Relaxed crystal structures

CaTiP2O6 (P-3m1), relaxed in r2SCAN+U:
{"group": "P-3m1", "cell": {"a": 5.258, "c": 6.079}, "sites": [["Ca", "1a", 0, 0, 0], ["Ti", "1b", 0, 0, 0.5], ["P", "2d", "1/3", "2/3", 0.4113], ["O", "6i", 0.1713, 0.8287, 0.296]]}

CaTiP2O6 (P312), relaxed in r2SCAN+U:
{"group": "P312", "cell": {"a": 5.225, "c": 5.57}, "sites": [["Ca", "1d", "1/3", "2/3", 0.5], ["Ti", "1f", "2/3", "1/3", 0.5], ["P", "2g", 0, 0, 0.1961], ["O", "6l", 0.2908, 0.018, 0.2754]]}

CaTiP2O6 (P21), relaxed in r2SCAN+U:
{"group": "P2_1", "cell": {"a": 6.909, "b": 5.152, "c": 30.246, "beta": 83.22}, "sites": [["Ti", "2a", 0.9645, 0.2499, 0.0663], ["Ti", "2a", 0.4658, 0.25, 0.0654], ["Ti", "2a", 0.9135, 0.7444, 0.1983], ["Ti", "2a", 0.3868, 0.7412, 0.1987], ["P", "2a", 0.2355, 0.7498, 0.0253], ["O", "2a", 0.2195, 0.5016, 0.0546], ["O", "2a", 0.22, 0.9985, 0.0544], ["O", "2a", 0.069, 0.7498, 0.9964], ["O", "2a", 0.4341, 0.7487, 0.9973], ["P", "2a", 0.6911, 0.7501, 0.1081], ["O", "2a", 0.7074, 0.5028, 0.0785], ["O", "2a", 0.7109, 0.9979, 0.0787], ["O", "2a", 0.493, 0.754, 0.1361], ["O", "2a", 0.8566, 0.7425, 0.1375], ["P", "2a", 0.1696, 0.2574, 0.1565], ["O", "2a", 0.1566, 0.0236, 0.1886], ["O", "2a", 0.1563, 0.522, 0.1818], ["O", "2a", -0.0013, 0.2452, 0.1289], ["O", "2a", 0.3637, 0.2503, 0.127], ["P", "2a", 0.6264, 0.2353, 0.2326], ["O", "2a", 0.6456, -0.0413, 0.2118], ["O", "2a", 0.473, 0.3861, 0.2116], ["O", "2a", 0.5783, 0.2161, 0.2831], ["O", "2a", 0.821, 0.3856, 0.2249], ["P", "2a", 0.1132, 0.8681, 0.2928], ["O", "2a", 0.9471, 0.8099, 0.2643], ["O", "2a", 0.304, 0.7724, 0.2669], ["O", "2a", 0.0742, 0.6983, 0.3355], ["O", "2a", 0.1125, 1.153, 0.3068], ["Ca", "2a", 0.3523, 0.4184, 0.3292], ["Ca", "2a", 0.8462, 0.4238, 0.3031], ["P", "2a", 0.5583, -0.1896, 0.3801], ["O", "2a", 0.6135, -0.2962, 0.3333], ["O", "2a", 0.3623, 0.6721, 0.3976], ["O", "2a", 0.7058, -0.2884, 0.411], ["O", "2a", 0.5353, 0.1079, 0.3816], ["Ca", "2a", 0.0324, 0.793, 0.4173], ["Ca", "2a", 0.5164, 0.369, 0.4432], ["P", "2a", 0.0721, 0.3084, 0.4611], ["P", "2a", 0.821, 1.1112, 0.4932]]}

CaTiP2O6 (P-1), relaxed in r2SCAN+U:
{"group": "P-1", "cell": {"a": 6.931, "b": 5.292, "c": 27.912, "alpha": 95.3, "beta": 92.98, "gamma": 87.3}, "sites": [["Ti", "2i", 0.5498, 0.1336, 0.1139], ["Ti", "2i", 0.021, 0.0257, 0.1221], ["Ti", "2i", 0.527, 0.5828, 0.2597], ["Ti", "2i", 0.9969, 0.5694, 0.2656], ["P", "2i", 0.7448, 0.5392, 0.0837], ["O", "2i", 0.8279, 0.3266, 0.1158], ["O", "2i", 0.7617, 0.8107, 0.1088], ["O", "2i", 0.531, 0.4617, 0.0823], ["O", "2i", 0.8428, 0.5197, 0.0368], ["P", "2i", 0.2452, 0.5223, 0.1661], ["O", "2i", 0.2604, 0.2591, 0.1349], ["O", "2i", 0.1869, 0.7105, 0.1281], ["O", "2i", 0.0881, 0.5162, 0.2017], ["O", "2i", 0.441, 0.5786, 0.1905], ["P", "2i", 0.7683, 0.0689, 0.2166], ["O", "2i", 0.754, 0.8522, 0.2501], ["O", "2i", 0.7668, 0.3419, 0.2451], ["O", "2i", 0.5911, 0.0708, 0.1819], ["O", "2i", 0.9593, 0.0311, 0.1918], ["P", "2i", 0.2781, 0.1043, 0.2989], ["O", "2i", 0.2722, 0.8249, 0.276], ["O", "2i", 0.0754, 0.2399, 0.299], ["O", "2i", 0.3387, 0.1025, 0.3529], ["O", "2i", 0.4114, 0.2583, 0.2726], ["P", "2i", 0.7865, 0.7085, 0.3626], ["O", "2i", 0.6107, 0.6186, 0.3317], ["O", "2i", 0.9668, 0.726, 0.3337], ["O", "2i", 0.8286, 0.5152, 0.4008], ["O", "2i", 0.7558, 0.9689, 0.3911], ["Ca", "2i", 0.0485, 0.1652, 0.3882], ["Ca", "2i", 0.5386, 0.3121, 0.4047], ["P", "2i", 0.2782, 0.6937, 0.4667], ["O", "2i", 0.2254, 0.4126, 0.4532], ["O", "2i", 0.3027, 0.7438, 0.5218], ["O", "2i", 0.4671, 0.7353, 0.443], ["O", "2i", 0.1135, 0.8847, 0.4521], ["Ca", "2i", 0.7859, 0.8057, 0.4721], ["P", "2i", 0.0986, 0.0204, 0.0326], ["P", "2i", 0.4166, 0.929, 0.0289], ["Ca", "2i", 0.2192, 0.5055, 0.0456]]}

CaTiP2O6 (P-1), relaxed in r2SCAN+U:
{"group": "P-1", "cell": {"a": 6.817, "b": 5.327, "c": 14.558, "alpha": 90.01, "beta": 93.34, "gamma": 90.62}, "sites": [["Ti", "1g", 0, 0.5, 0.5], ["Ti", "1h", 0.5, 0.5, 0.5], ["Ti", "2i", -0.0201, -0.0008, 0.2255], ["Ca", "2i", 0.4817, 0.0269, 0.2181], ["P", "2i", 0.717, 0.4962, 0.1491], ["O", "2i", 0.7841, 0.2678, 0.2098], ["O", "2i", 0.7575, 0.7466, 0.2026], ["O", "2i", 0.4962, 0.4594, 0.134], ["O", "2i", 0.8287, 0.4986, 0.0629], ["P", "2i", 0.2138, 0.5025, 0.3128], ["O", "2i", 0.198, 0.2677, 0.2478], ["O", "2i", 0.2006, 0.7333, 0.2459], ["O", "2i", 0.0369, 0.5031, 0.37], ["O", "2i", 0.4097, 0.5011, 0.3677], ["P", "2i", 0.7374, -0.0013, 0.4183], ["O", "2i", 0.7525, 0.2449, 0.4784], ["O", "2i", 0.7509, 0.7535, 0.4787], ["O", "2i", 0.5421, -0.0008, 0.3648], ["O", "2i", 0.9128, -0.0032, 0.3557], ["P", "2i", 0.0744, -0.0026, 0.066], ["Ca", "2i", 0.1792, 0.4993, 0.0919]]}

CaTiP2O6 (P21), relaxed in r2SCAN+U:
{"group": "P2_1", "cell": {"a": 7.157, "b": 5.067, "c": 28.624, "beta": 85.96}, "sites": [["Ti", "2a", 0.1587, 0.063, 0.1244], ["Ti", "2a", 0.6892, 1.07, 0.1334], ["Ti", "2a", 0.1379, 0.541, 0.2682], ["Ti", "2a", 0.6095, 0.5368, 0.2698], ["P", "2a", 0.4494, 0.565, 0.0917], ["O", "2a", 0.5894, 0.4085, 0.1188], ["O", "2a", 0.4313, 0.8468, 0.1132], ["O", "2a", 0.2653, 0.4033, 0.0952], ["O", "2a", 0.5085, 0.5885, 0.0398], ["P", "2a", 0.9105, 0.5503, 0.1762], ["O", "2a", 0.9249, 0.2916, 0.147], ["O", "2a", 0.8998, 0.7932, 0.1439], ["O", "2a", 0.733, 0.5302, 0.2088], ["O", "2a", 0.085, 0.5759, 0.203], ["P", "2a", 0.3897, 1.0558, 0.2224], ["O", "2a", 0.3659, 0.8205, 0.2564], ["O", "2a", 0.3813, 0.3207, 0.2505], ["O", "2a", 0.237, 1.0675, 0.1879], ["O", "2a", 0.5843, 1.0326, 0.197], ["P", "2a", 0.8673, 1.0381, 0.3057], ["O", "2a", 0.8668, 0.7504, 0.2867], ["O", "2a", 0.679, 0.1772, 0.2988], ["O", "2a", 0.8836, 1.0402, 0.3591], ["O", "2a", 0.0272, 0.188, 0.2801], ["P", "2a", 0.3366, 0.666, 0.3651], ["O", "2a", 0.1722, 0.5704, 0.3384], ["O", "2a", 0.5258, 0.6109, 0.3379], ["O", "2a", 0.3385, 0.4909, 0.4095], ["O", "2a", 0.3225, 0.9533, 0.381], ["Ca", "2a", 0.5941, 1.1999, 0.3857], ["Ca", "2a", 0.0739, 0.2099, 0.4102], ["P", "2a", 0.791, 0.7031, 0.4647], ["O", "2a", 0.7709, 0.4198, 0.4446], ["O", "2a", 0.7592, 0.6808, 0.5187], ["O", "2a", 0.9882, 0.8079, 0.4515], ["O", "2a", 0.6318, 0.889, 0.4509], ["Ca", "2a", 0.3061, 0.7249, 0.4771], ["P", "2a", 0.0536, 0.8921, 0.0398], ["P", "2a", 0.8671, 0.2362, 0.0303], ["Ca", "2a", 0.2876, 0.3058, 0.0099]]}

CaTiP2O6 (P21), relaxed in r2SCAN+U:
{"group": "P2_1", "cell": {"a": 7.036, "b": 5.128, "c": 28.674, "beta": 84.46}, "sites": [["Ti", "2a", 0.9728, 0.2499, 0.0689], ["Ti", "2a", 0.473, 0.2494, 0.0693], ["Ti", "2a", 0.9302, 0.7415, 0.2072], ["Ti", "2a", 0.4042, 0.7382, 0.2086], ["P", "2a", 0.2407, 0.7495, 0.0264], ["O", "2a", 0.2291, 0.5001, 0.057], ["O", "2a", 0.2288, 0.9996, 0.0568], ["O", "2a", 0.0719, 0.7483, 0.9966], ["O", "2a", 0.4318, 0.7496, 0.9962], ["P", "2a", 0.7074, 0.7497, 0.1133], ["O", "2a", 0.7188, 0.5009, 0.0824], ["O", "2a", 0.7139, 0.999, 0.0826], ["O", "2a", 0.5191, 0.7412, 0.1448], ["O", "2a", 0.8786, 0.7551, 0.1421], ["P", "2a", 0.1864, 0.2559, 0.1642], ["O", "2a", 0.1707, 0.0206, 0.1978], ["O", "2a", 0.1752, 0.5209, 0.1911], ["O", "2a", 0.0221, 0.2496, 0.1334], ["O", "2a", 0.3793, 0.2454, 0.135], ["P", "2a", 0.6557, 0.2363, 0.2441], ["O", "2a", 0.6583, -0.0445, 0.2232], ["O", "2a", 0.4683, 0.3798, 0.2368], ["O", "2a", 0.662, 0.2232, 0.2973], ["O", "2a", 0.8238, 0.3888, 0.2211], ["P", "2a", 0.1214, 0.8588, 0.3057], ["O", "2a", 0.9571, 0.7747, 0.2778], ["O", "2a", 0.3159, 0.8068, 0.278], ["O", "2a", 0.1149, 0.6805, 0.3494], ["O", "2a", 0.1074, 0.1412, 0.3237], ["Ca", "2a", 0.3762, 0.3976, 0.3258], ["Ca", "2a", 0.8481, 0.4118, 0.3455], ["P", "2a", 0.5796, -0.1247, 0.4032], ["O", "2a", 0.5636, -0.3863, 0.3766], ["O", "2a", 0.5662, 0.8036, 0.4557], ["O", "2a", 0.7693, 0.0128, 0.3877], ["O", "2a", 0.4131, 0.0644, 0.3951], ["Ca", "2a", 0.0706, 0.9761, 0.4143], ["Ca", "2a", 0.4548, 0.3512, 0.4618], ["P", "2a", 0.062, 0.4909, 0.458], ["P", "2a", 0.8269, 0.3036, 0.4959]]}

CaTiP2O6 (P1), relaxed in r2SCAN+U:
{"group": "P1", "cell": {"a": 6.995, "b": 4.979, "c": 7.753, "alpha": 89.41, "beta": 89.78, "gamma": 90.61}, "sites": [["Ti", "1a", 0.012, 0.742, 0], ["Ti", "1a", 0.4967, 0.7558, -0.0034], ["P", "1a", 0.2463, 0.26, 0.8236], ["O", "1a", 0.2451, 0.0133, 0.9519], ["O", "1a", 0.2482, 0.5334, 0.9331], ["O", "1a", 0.0612, 0.2575, 0.7264], ["O", "1a", 0.4291, 0.2634, 0.7218], ["P", "1a", 0.7489, 0.2552, 0.1564], ["O", "1a", 0.755, 0.963, 0.0888], ["O", "1a", 0.5702, 0.3934, 0.0916], ["O", "1a", 0.7541, 0.2687, 0.3533], ["O", "1a", 0.929, 0.4031, 0.0854], ["P", "1a", 0.2507, 0.9314, 0.3434], ["O", "1a", 0.0687, 0.8293, 0.2468], ["O", "1a", 0.4325, 0.8334, 0.2498], ["O", "1a", 0.2489, 0.7799, 0.5168], ["O", "1a", 0.2476, 0.234, 0.3622], ["Ca", "1a", 0.4958, 0.4818, 0.4749], ["Ca", "1a", 1.0037, 0.4793, 0.4841], ["P", "1a", 0.7589, 0.7313, 0.7747]]}

CaTiP2O6 (P-1), relaxed in r2SCAN+U:
{"group": "P-1", "cell": {"a": 6.666, "b": 6.868, "c": 11.788, "alpha": 79.46, "beta": 77.43, "gamma": 88.96}, "sites": [["Ca", "2i", 0.0651, 0.437, 0.1359], ["Ca", "2i", 0.3827, 0.1935, 0.9163], ["Ti", "2i", 0.1933, 0.7418, 0.5873], ["Ti", "2i", 0.269, 0.5637, 0.3348], ["P", "2i", 0.0603, 0.0852, 0.6336], ["P", "2i", 0.0747, 0.9042, 0.1754], ["P", "2i", 0.351, 0.2765, 0.5807], ["P", "2i", 0.3842, 0.6844, 0.8536], ["O", "2i", 0.0452, 0.4046, 0.3341], ["O", "2i", 0.0658, 0.2175, 0.8702], ["O", "2i", 0.1051, 0.7802, 0.4237], ["O", "2i", 0.1327, 0.1107, 0.1073], ["O", "2i", 0.2454, 0.52, 0.9445], ["O", "2i", 0.264, 0.7489, 0.7547], ["O", "2i", 0.2669, 0.7784, 0.1885], ["O", "2i", 0.2788, 0.472, 0.5151], ["O", "2i", 0.414, 0.4151, 0.195], ["O", "2i", 0.4227, 0.8529, 0.9152], ["O", "2i", 0.4338, 0.3061, 0.6875], ["O", "2i", 0.4897, 0.8106, 0.5082]]}
